Relaxed surfaces of YThBe4Cu6 (P6/mmm)

Miller indices refer to the conventional cell with roughly a = 4.9 Å, c = 7.5 Å. A slab's termination, or an adsorbate's site, needn't be the most stable one. Unless it was free, the lattice is the bulk crystal's, which may come from another functional.

A (0001) slab (8 Be, 12 Cu, 2 Th and 2 Y atoms), relaxed in r2SCAN with the first 12 atoms held:
24
Lattice="5.092 0 0 -2.546 4.4098 0 0 0 28.3686" pbc="T T F"
Y 0 0 11.457
Be 2.546 1.47 11.457
Be 0 2.94 11.457
Cu 2.546 0 13.264
Cu -1.273 2.205 13.264
Cu 1.273 2.205 13.264
Th 0 0 15.105
Be 2.546 1.47 15.105
Be 0 2.94 15.105
Cu 2.546 0 16.946
Cu -1.273 2.205 16.946
Cu 1.273 2.205 16.946
Th 0 0 7.75
Be 2.546 1.47 7.984
Be 0 2.94 7.984
Cu 2.546 0 9.691
Cu -1.273 2.205 9.691
Cu 1.273 2.205 9.691
Be 2.546 1.47 18.687
Be 0 2.94 18.687
Y 0 0 18.85
Cu 2.546 0 20.409
Cu -1.273 2.205 20.409
Cu 1.273 2.205 20.409

A (0001) slab (8 Be, 12 Cu, 2 Th and 2 Y atoms), relaxed in r2SCAN with the first 12 atoms held:
24
Lattice="5.092 0 0 -2.546 4.4098 0 0 0 28.4032" pbc="T T F"
Th 0 0 11.457
Be 2.546 1.47 11.457
Be 0 2.94 11.457
Cu 2.546 0 13.298
Cu -1.273 2.205 13.298
Cu 1.273 2.205 13.298
Y 0 0 15.105
Be 2.546 1.47 15.105
Be 0 2.94 15.105
Cu 2.546 0 16.911
Cu -1.273 2.205 16.911
Cu 1.273 2.205 16.911
Y 0 0 7.734
Be 2.546 1.47 7.965
Be 0 2.94 7.965
Cu 2.546 0 9.65
Cu -1.273 2.205 9.65
Cu 1.273 2.205 9.65
Be 2.546 1.47 18.669
Be 0 2.94 18.669
Th 0 0 18.809
Cu 2.546 0 20.439
Cu -1.273 2.205 20.439
Cu 1.273 2.205 20.439

A (10-12) slab (16 Be, 24 Cu, 4 Th and 4 Y atoms), relaxed in r2SCAN:
48
Lattice="5.092 0 0 0 11.4455 0 0 0 26.8357" pbc="T T F"
Cu 2.546 3.624 8.067
Be 2.546 5.857 8.528
Be 0 0.137 8.706
Y 0 4.607 9.014
Th 2.546 10.274 8.989
Cu 1.302 1.81 9.272
Cu 3.79 1.81 9.272
Cu 1.251 7.537 9.316
Cu 3.841 7.537 9.316
Be 0 9.409 10.059
Be 2.546 3.603 10.23
Cu 2.546 5.868 10.716
Cu 0 0.197 10.814
Be 0 2.509 11.041
Be 2.546 8.215 11.12
Y 2.546 1.256 11.95
Cu 1.271 4.123 12.02
Cu 3.821 4.123 12.02
Th 0 6.991 11.976
Cu 1.278 9.875 11.977
Cu 3.814 9.875 11.977
Be 2.546 5.843 12.993
Be 0 0.084 13.061
Cu 0 2.362 13.368
Cu 2.546 8.188 13.468
Be 0 4.707 13.843
Be 2.546 10.466 13.775
Cu 1.275 6.427 14.815
Cu 3.817 6.427 14.815
Cu 1.268 0.675 14.859
Cu 3.824 0.675 14.859
Th 2.546 3.559 14.86
Y 0 9.293 14.886
Be 0 2.335 15.716
Be 2.546 8.041 15.795
Cu 2.546 10.353 16.022
Cu 0 4.682 16.12
Be 0 6.947 16.605
Be 2.546 1.141 16.776
Cu 1.295 3.013 17.52
Cu 3.797 3.013 17.52
Cu 1.244 8.74 17.563
Cu 3.848 8.74 17.563
Th 0 0.276 17.846
Y 2.546 5.943 17.822
Be 2.546 10.413 18.129
Be 0 4.693 18.308
Cu 0 6.926 18.769

A (11-23) slab (24 Be, 36 Cu, 6 Th and 6 Y atoms), relaxed in r2SCAN with the first 27 atoms held:
72
Lattice="8.8196 0 0 4.4098 10.5619 0 0 0 26.1457" pbc="T T F"
Cu 2.205 1.029 11.327
Cu 6.615 1.029 11.327
Cu 4.41 6.286 11.302
Be 1.47 3.197 11.754
Y 4.41 3.197 11.754
Be 7.35 3.197 11.754
Cu 4.41 0.108 12.206
Cu 6.615 5.365 12.181
Cu 11.024 5.365 12.181
Be 5.88 7.557 12.633
Th 8.82 7.557 12.633
Be 11.759 7.557 12.633
Cu 8.82 4.445 13.06
Cu 6.615 9.75 13.085
Cu 11.024 9.75 13.085
Be 2.94 1.356 13.512
Be 5.88 1.356 13.512
Y 8.82 1.356 13.512
Cu 2.205 3.524 13.94
Cu 6.615 3.524 13.94
Cu 4.41 8.829 13.965
Th 4.41 5.716 14.392
Be 7.35 5.716 14.392
Be 10.29 5.716 14.392
Cu 4.41 2.604 14.819
Cu 6.615 7.908 14.844
Cu 11.024 7.908 14.844
Cu 2.324 4.911 8.041
Cu 6.496 4.911 8.041
Y 4.41 6.897 8.216
Be 7.439 6.977 8.381
Be 10.2 6.977 8.381
Cu 4.41 3.859 8.836
Cu 6.602 9.15 8.851
Cu 11.037 9.15 8.851
Th 4.41 0.62 8.986
Be 1.342 0.775 9.144
Be 7.478 0.775 9.144
Cu 2.285 2.849 9.594
Cu 6.535 2.849 9.594
Cu 8.82 8.164 9.584
Y 8.82 4.862 9.836
Be 2.933 5.087 10.098
Be 5.887 5.087 10.098
Cu 8.82 1.955 10.441
Cu 6.621 7.243 10.479
Cu 11.018 7.243 10.479
Th 4.41 9.348 10.818
Be 7.418 9.463 10.935
Be 10.222 9.463 10.935
Be 5.929 10.034 15.187
Be 11.71 10.034 15.187
Y 8.82 10.126 15.251
Cu 2.2 1.725 15.71
Cu 6.62 1.725 15.71
Cu 8.82 6.99 15.72
Be 2.853 3.833 16.105
Be 5.967 3.833 16.105
Cu 8.82 0.534 16.369
Th 8.82 4.089 16.374
Cu 6.533 6.085 16.523
Cu 11.106 6.085 16.523
Be 7.388 8.178 16.939
Be 10.251 8.178 16.939
Y 4.41 8.328 17.14
Cu 4.41 5.053 17.185
Cu 6.658 10.358 17.305
Cu 10.981 10.358 17.305
Be 1.155 1.75 17.703
Be 7.665 1.75 17.703
Th 4.41 2.058 17.812
Cu 8.82 9.552 17.99

A (11-24) slab (28 Be, 42 Cu, 7 Th and 7 Y atoms), relaxed in r2SCAN:
84
Lattice="8.8196 0 0 0 12.5271 0 0 0 25.97" pbc="T T F"
Cu 2.103 2.265 8.13
Cu 6.717 2.265 8.13
Y 0 4.216 8.52
Th 0 10.599 8.589
Be 3.019 4.247 8.703
Be 5.8 4.247 8.703
Be 3.289 10.883 8.74
Be 5.531 10.883 8.74
Cu 0 1.173 8.816
Cu 0 7.431 8.78
Cu 2.114 0.117 9.405
Cu 6.705 0.117 9.405
Cu 2.156 6.328 9.353
Cu 6.664 6.328 9.353
Th 4.41 8.371 9.654
Y 4.41 2.032 9.937
Cu 4.41 5.306 9.987
Be 1.549 8.525 9.979
Be 7.27 8.525 9.979
Be 1.512 2.214 10.233
Be 7.308 2.214 10.233
Cu 4.41 11.767 10.395
Cu 2.204 10.546 10.716
Cu 6.615 10.546 10.716
Cu 2.23 4.32 10.858
Cu 6.59 4.32 10.858
Th 0 6.396 11.418
Cu 0 9.566 11.435
Cu 0 3.249 11.488
Be 3.104 6.506 11.471
Be 5.715 6.506 11.471
Y 0 0.106 11.602
Be 2.786 0.156 11.598
Be 6.034 0.156 11.598
Cu 2.23 8.516 12.165
Cu 6.589 8.516 12.165
Cu 2.196 2.227 12.373
Cu 6.623 2.227 12.373
Cu 4.41 1.055 12.91
Be 1.379 4.302 12.985
Th 4.41 4.302 12.985
Be 7.441 4.302 12.985
Be 1.47 10.566 12.985
Y 4.41 10.566 12.985
Be 7.349 10.566 12.985
Cu 4.41 7.549 13.06
Cu 2.196 6.377 13.597
Cu 6.623 6.377 13.597
Cu 2.23 0.088 13.805
Cu 6.589 0.088 13.805
Be 2.786 8.448 14.372
Be 6.034 8.448 14.372
Y 0 8.499 14.368
Be 3.104 2.098 14.499
Be 5.715 2.098 14.499
Cu 0 5.355 14.482
Cu 0 11.565 14.535
Th 0 2.208 14.552
Cu 2.23 4.284 15.112
Cu 6.59 4.284 15.112
Cu 2.204 10.585 15.254
Cu 6.615 10.585 15.254
Cu 4.41 9.364 15.575
Be 1.512 6.39 15.737
Be 7.308 6.39 15.737
Be 1.549 0.079 15.991
Be 7.27 0.079 15.991
Cu 4.41 3.298 15.983
Y 4.41 6.572 16.033
Th 4.41 0.234 16.316
Cu 2.156 2.276 16.617
Cu 6.664 2.276 16.617
Cu 2.114 8.487 16.565
Cu 6.705 8.487 16.565
Cu 0 1.173 17.19
Cu 0 7.431 17.154
Be 3.289 10.248 17.23
Be 5.531 10.248 17.23
Be 3.019 4.357 17.267
Be 5.8 4.357 17.267
Th 0 10.532 17.381
Y 0 4.388 17.45
Cu 2.103 6.34 17.84
Cu 6.717 6.34 17.84

A (20-23) slab (28 Be, 42 Cu, 7 Th and 7 Y atoms), relaxed in r2SCAN with the first 31 atoms held:
84
Lattice="5.092 0 0 2.546 19.6945 0 0 0 26.9059" pbc="T T F"
Th 2.546 16.472 11.473
Be 5.092 1.454 11.746
Cu 5.092 3.78 11.87
Cu 3.819 13.627 11.87
Cu 6.365 13.627 11.87
Be 5.092 6.131 12.018
Y 5.092 10.808 12.29
Be 5.092 15.485 12.562
Cu 1.273 7.989 12.71
Cu 3.819 7.989 12.71
Cu 5.092 17.836 12.71
Be 2.546 0.467 12.835
Th 2.546 5.144 13.107
Be 2.546 9.821 13.379
Cu 1.273 2.299 13.504
Cu 3.819 2.299 13.504
Cu 2.546 12.146 13.504
Be 2.546 14.497 13.651
Y 2.546 19.174 13.924
Be 5.092 4.156 14.196
Cu 5.092 6.508 14.344
Cu 3.819 16.355 14.344
Cu 6.365 16.355 14.344
Be 5.092 8.833 14.468
Th 5.092 13.51 14.74
Be 5.092 18.187 15.012
Cu 2.546 0.818 15.137
Cu 3.819 10.665 15.137
Cu 6.365 10.665 15.137
Be 2.546 3.169 15.285
Y 2.546 7.846 15.557
Cu 1.326 2.598 8.059
Cu 3.766 2.6 8.06
Cu 5.091 12.577 8.056
Be 5.093 14.866 8.151
Th 5.092 19.379 8.219
Be 2.544 4.473 8.624
Cu 3.803 16.635 8.723
Cu 6.381 16.634 8.722
Cu 2.547 6.876 8.783
Be 2.548 9.206 8.933
Y 2.546 13.686 8.873
Be 2.544 18.485 9.346
Cu 5.092 1.059 9.397
Cu 3.837 10.954 9.505
Cu 6.349 10.955 9.506
Be 5.093 3.565 9.583
Th 5.093 8.011 9.654
Be 5.093 12.831 10.202
Cu 1.282 5.298 10.274
Cu 3.81 5.296 10.275
Cu 5.092 15.158 10.32
Be 5.093 17.543 10.424
Y 2.547 2.402 10.621
Be 2.547 7.199 11.003
Cu 2.546 9.509 11.137
Cu 3.827 19.356 11.063
Cu 6.357 19.357 11.064
Be 2.546 11.86 11.198
Be 2.545 12.436 15.828
Cu 2.546 14.836 15.902
Cu 1.262 5.006 15.962
Cu 3.828 5.006 15.963
Be 2.545 17.16 16.015
Th 5.086 2.2 16.419
Be 5.091 6.846 16.561
Cu 5.091 9.185 16.672
Cu 3.846 18.991 16.739
Cu 6.344 19.007 16.757
Be 5.093 11.441 16.953
Y 5.092 16.297 17.357
Cu 3.847 13.351 17.493
Cu 6.336 13.352 17.494
Cu 2.541 3.463 17.555
Be 2.546 5.783 17.649
Be 2.524 1.008 17.653
Be 2.545 15.097 18.078
Cu 1.316 7.636 18.244
Cu 3.773 7.637 18.245
Th 2.545 10.658 18.169
Cu 2.549 17.384 18.203
Be 2.579 19.683 18.32
Y 5.092 5.049 18.734
Be 5.091 9.302 18.776

A (11-23) slab (48 Be, 72 Cu, 12 Th and 12 Y atoms), relaxed in r2SCAN:
144
Lattice="8.8196 0 0 0 21.1237 0 0 0 26.1707" pbc="T T F"
Y 0 0.24 7.829
Be 2.908 0.175 8.192
Be 5.911 0.175 8.192
Cu 2.171 2.344 8.462
Cu 6.648 2.344 8.462
Th 4.41 4.405 8.533
Cu 2.031 13.105 8.475
Cu 6.789 13.105 8.475
Cu 0 18.302 8.597
Th 0 15.065 8.719
Be 3.089 15.161 8.697
Be 5.73 15.161 8.697
Be 1.377 4.483 8.789
Be 7.442 4.483 8.789
Cu 4.41 7.637 8.768
Cu 4.41 1.391 9.153
Cu 2.258 6.569 9.226
Cu 6.562 6.569 9.226
Y 0 8.676 9.242
Cu 0 11.929 9.268
Cu 2.126 17.25 9.337
Cu 6.694 17.25 9.337
Y 4.41 19.072 9.345
Be 1.613 19.58 9.391
Be 7.206 19.58 9.391
Be 2.778 8.711 9.838
Be 6.041 8.711 9.838
Cu 0 5.729 9.973
Cu 2.1 10.889 10.001
Cu 6.72 10.889 10.001
Th 4.41 12.939 10.056
Cu 4.41 16.206 10.066
Cu 2.178 0.517 10.184
Cu 6.641 0.517 10.184
Be 3.054 2.75 10.494
Be 5.766 2.75 10.494
Th 0 2.53 10.551
Be 1.477 13.126 10.638
Be 7.343 13.126 10.638
Cu 4.41 9.933 10.778
Cu 0 20.551 10.836
Cu 2.209 15.26 10.862
Cu 6.61 15.26 10.862
Cu 2.199 4.82 10.993
Cu 6.621 4.82 10.993
Be 1.362 7.113 11.235
Be 7.458 7.113 11.235
Y 0 17.544 11.288
Y 4.41 6.823 11.417
Be 3.035 17.401 11.439
Be 5.785 17.401 11.439
Cu 2.226 19.564 11.626
Cu 6.593 19.564 11.626
Cu 0 14.409 11.786
Cu 4.41 3.903 11.871
Cu 2.211 9.174 11.918
Cu 6.609 9.174 11.918
Th 4.41 0.701 12.11
Be 3.003 11.389 12.058
Be 5.816 11.389 12.058
Th 0 11.137 12.2
Be 1.484 0.573 12.36
Be 7.335 0.573 12.36
Cu 2.2 2.815 12.635
Cu 6.619 2.815 12.635
Cu 4.41 18.762 12.628
Cu 0 8.141 12.738
Cu 2.213 13.491 12.736
Cu 6.607 13.491 12.736
Be 1.516 15.703 12.966
Be 7.304 15.703 12.966
Y 0 5.165 13.065
Y 4.41 15.473 13.105
Be 2.894 4.936 13.204
Be 5.926 4.936 13.204
Cu 2.197 7.147 13.435
Cu 6.623 7.147 13.435
Cu 4.41 12.498 13.432
Cu 0 1.876 13.542
Cu 2.21 17.823 13.536
Cu 6.61 17.823 13.536
Be 2.926 20.065 13.81
Be 5.894 20.065 13.81
Th 4.41 9.501 13.971
Be 1.407 9.249 14.113
Be 7.413 9.249 14.113
Th 0 19.937 14.06
Cu 2.199 11.465 14.253
Cu 6.621 11.465 14.253
Cu 0 16.735 14.3
Cu 4.41 6.23 14.384
Cu 2.184 1.074 14.544
Cu 6.636 1.074 14.544
Be 1.375 3.238 14.732
Be 7.445 3.238 14.732
Y 0 13.816 14.754
Y 4.41 3.094 14.883
Be 3.048 13.526 14.936
Be 5.772 13.526 14.936
Cu 2.211 15.818 15.178
Cu 6.608 15.818 15.178
Cu 4.41 0.088 15.334
Cu 2.2 5.378 15.309
Cu 6.619 5.378 15.309
Cu 0 10.706 15.393
Be 2.933 7.513 15.533
Be 5.887 7.513 15.533
Th 4.41 18.108 15.62
Be 1.356 17.888 15.676
Be 7.464 17.888 15.676
Cu 2.232 20.121 15.987
Cu 6.588 20.121 15.987
Cu 0 4.433 16.105
Th 0 7.699 16.115
Cu 2.31 9.749 16.17
Cu 6.51 9.749 16.17
Cu 4.41 14.909 16.197
Be 1.631 11.927 16.332
Be 7.188 11.927 16.332
Be 2.797 1.058 16.78
Be 6.023 1.058 16.78
Y 0 1.567 16.826
Cu 2.284 3.388 16.834
Cu 6.536 3.388 16.834
Cu 4.41 8.71 16.902
Y 4.41 11.962 16.928
Cu 2.152 14.069 16.945
Cu 6.668 14.069 16.945
Cu 0 19.248 17.018
Cu 0 13.002 17.403
Be 3.032 16.156 17.381
Be 5.787 16.156 17.381
Be 1.32 5.478 17.474
Be 7.499 5.478 17.474
Th 4.41 5.574 17.452
Cu 4.41 2.337 17.573
Th 0 16.234 17.638
Cu 2.379 7.533 17.695
Cu 6.44 7.533 17.695
Cu 2.238 18.294 17.708
Cu 6.581 18.294 17.708
Be 1.502 20.464 17.978
Be 7.318 20.464 17.978
Y 4.41 20.398 18.342
